Relaxed surfaces of Ag2GeTe2Se (Cmc21)

Miller indices refer to the conventional cell with roughly a = 13.3 Å, b = 7.6 Å, c = 7.2 Å. A slab's termination, or an adsorbate's site, needn't be the most stable one. Unless it was free, the lattice is the bulk crystal's, which may come from another functional.

A (100) slab with O added as an adsorbate (8 Ag, 4 Ge, 1 O, 4 Se and 8 Te atoms), relaxed in RPBE with the first 16 atoms held:
25
Lattice="7.2529 0 0 0 7.7323 0 0 0 25.5262" pbc="T T F"
Te 0.799 1.56 5.887
Te 4.426 6.172 5.887
Ag 3.376 0.896 6.66
Ag 7.003 6.836 6.66
Ge 0.144 2.7 8.122
Ge 3.77 5.032 8.122
Se 4.773 2.741 8.151
Se 1.146 4.992 8.151
Ag 3.673 1.3 10.225
Ag 0.047 6.433 10.225
Te 0.857 1.421 10.298
Te 4.483 6.311 10.298
Te 4.483 2.445 12.729
Te 0.857 5.287 12.729
Ag 0.047 2.566 12.801
Ag 3.673 5.166 12.801
Ge 3.663 1.048 14.818
Se 1.109 1.083 14.777
Ge 0.154 6.514 14.925
Se 4.803 6.561 14.855
Ag 0.097 2.949 16.379
O 3.691 1.536 16.548
Ag 3.592 5.047 16.714
Te 0.921 5.504 17.195
Te 4.904 2.808 17.572

A (100) slab with O added as an adsorbate (8 Ag, 4 Ge, 1 O, 4 Se and 8 Te atoms), relaxed in RPBE with the first 16 atoms held:
25
Lattice="7.2529 0 0 0 7.7323 0 0 0 25.5262" pbc="T T F"
Te 0.799 1.56 5.887
Te 4.426 6.172 5.887
Ag 3.376 0.896 6.66
Ag 7.003 6.836 6.66
Ge 0.144 2.7 8.122
Ge 3.77 5.032 8.122
Se 4.773 2.741 8.151
Se 1.146 4.992 8.151
Ag 3.673 1.3 10.225
Ag 0.047 6.433 10.225
Te 0.857 1.421 10.298
Te 4.483 6.311 10.298
Te 4.483 2.445 12.729
Te 0.857 5.287 12.729
Ag 0.047 2.566 12.801
Ag 3.673 5.166 12.801
Se 4.792 6.617 14.832
Se 1.137 1.129 14.9
Ge 3.761 1.166 14.903
Ge 0.168 6.557 14.912
Ag 6.992 2.894 16.471
Ag 3.397 5.316 16.592
Te 0.686 5.409 17.165
Te 4.594 1.856 17.391
O 3.691 3.463 17.852

A (100) slab with CO added as an adsorbate (8 Ag, 1 C, 4 Ge, 1 O, 4 Se and 8 Te atoms), relaxed in RPBE with the first 16 atoms held:
26
Lattice="7.2529 0 0 0 7.7323 0 0 0 25.5262" pbc="T T F"
Te 0.799 1.56 5.887
Te 4.426 6.172 5.887
Ag 3.376 0.896 6.66
Ag 7.003 6.836 6.66
Ge 0.144 2.7 8.122
Ge 3.77 5.032 8.122
Se 4.773 2.741 8.151
Se 1.146 4.992 8.151
Ag 3.673 1.3 10.225
Ag 0.047 6.433 10.225
Te 0.857 1.421 10.298
Te 4.483 6.311 10.298
Te 4.483 2.445 12.729
Te 0.857 5.287 12.729
Ag 0.047 2.566 12.801
Ag 3.673 5.166 12.801
Ge 7.134 6.336 14.911
Se 4.674 6.433 14.948
Ge 4.981 1.162 14.977
Se 0.21 1.077 15.094
Ag 1.762 3.017 16.646
Te 0.582 5.381 17.25
Te 4.089 1.805 17.359
Ag 5.378 4.196 17.76
C 4.552 5.222 19.594
O 4.664 5.303 20.731

A (100) slab (8 Ag, 4 Ge, 4 Se and 8 Te atoms), relaxed in RPBE with the first 16 atoms held:
24
Lattice="7.2529 0 0 0 7.7323 0 0 0 25.5262" pbc="T T F"
Te 0.799 1.56 5.887
Te 4.426 6.172 5.887
Ag 3.376 0.896 6.66
Ag 7.003 6.836 6.66
Ge 0.144 2.7 8.122
Ge 3.77 5.032 8.122
Se 4.773 2.741 8.151
Se 1.146 4.992 8.151
Ag 3.673 1.3 10.225
Ag 0.047 6.433 10.225
Te 0.857 1.421 10.298
Te 4.483 6.311 10.298
Te 4.483 2.445 12.729
Te 0.857 5.287 12.729
Ag 0.047 2.566 12.801
Ag 3.673 5.166 12.801
Se 4.687 6.41 14.938
Ge 7.146 6.361 14.912
Ge 4.943 1.136 14.968
Se 0.177 1.106 15.11
Ag 1.744 3.092 16.685
Te 0.641 5.506 17.291
Te 4.045 1.783 17.355
Ag 5.847 3.771 17.399

A (100) slab (8 Ag, 4 Ge, 4 Se and 8 Te atoms), relaxed in RPBE with the first 16 atoms held:
24
Lattice="7.2529 0 0 0 7.7323 0 0 0 25.5262" pbc="T T F"
Te 0.799 1.56 5.887
Te 4.426 6.172 5.887
Ag 3.376 0.896 6.66
Ag 7.003 6.836 6.66
Ge 0.144 2.7 8.122
Ge 3.77 5.032 8.122
Se 4.773 2.741 8.151
Se 1.146 4.992 8.151
Ag 3.673 1.3 10.225
Ag 0.047 6.433 10.225
Te 0.857 1.421 10.298
Te 4.483 6.311 10.298
Te 4.483 2.445 12.729
Te 0.857 5.287 12.729
Ag 0.047 2.566 12.801
Ag 3.673 5.166 12.801
Se 1.148 1.128 14.89
Ge 3.771 1.16 14.899
Ge 0.151 6.565 14.906
Se 4.781 6.602 14.869
Ag 6.992 2.978 16.39
Ag 3.389 4.763 16.361
Te 4.415 2.297 17.144
Te 0.812 5.428 17.145

A (100) slab with C added as an adsorbate (8 Ag, 1 C, 4 Ge, 4 Se and 8 Te atoms), relaxed in RPBE with the first 16 atoms held:
25
Lattice="7.2529 0 0 0 7.7323 0 0 0 25.5262" pbc="T T F"
Te 0.799 1.56 5.887
Te 4.426 6.172 5.887
Ag 3.376 0.896 6.66
Ag 7.003 6.836 6.66
Ge 0.144 2.7 8.122
Ge 3.77 5.032 8.122
Se 4.773 2.741 8.151
Se 1.146 4.992 8.151
Ag 3.673 1.3 10.225
Ag 0.047 6.433 10.225
Te 0.857 1.421 10.298
Te 4.483 6.311 10.298
Te 4.483 2.445 12.729
Te 0.857 5.287 12.729
Ag 0.047 2.566 12.801
Ag 3.673 5.166 12.801
Ge 6.873 5.896 14.976
Se 4.474 6.665 15.004
Ge 3.864 1.348 15.06
Se 1.22 1.215 15.2
C 0.661 7.336 15.877
Ag 3.401 4.89 16.884
Ag 6.65 4.299 17.074
Te 4.62 2.479 17.397
Te 1.194 6.414 17.712

A (100) slab with C added as an adsorbate (8 Ag, 1 C, 4 Ge, 4 Se and 8 Te atoms), relaxed in RPBE with the first 16 atoms held:
25
Lattice="7.2529 0 0 0 7.7323 0 0 0 25.5262" pbc="T T F"
Te 0.799 1.56 5.887
Te 4.426 6.172 5.887
Ag 3.376 0.896 6.66
Ag 7.003 6.836 6.66
Ge 0.144 2.7 8.122
Ge 3.77 5.032 8.122
Se 4.773 2.741 8.151
Se 1.146 4.992 8.151
Ag 3.673 1.3 10.225
Ag 0.047 6.433 10.225
Te 0.857 1.421 10.298
Te 4.483 6.311 10.298
Te 4.483 2.445 12.729
Te 0.857 5.287 12.729
Ag 0.047 2.566 12.801
Ag 3.673 5.166 12.801
Se 1.099 1.039 14.783
Ge 3.771 1.105 14.868
Ge 0.04 6.502 14.901
Se 4.785 6.502 14.973
C 4.162 2.278 16.422
Ag 0.334 2.904 16.489
Ag 3.047 4.078 16.463
Te 0.838 5.512 17.215
Te 5.428 1.54 17.801
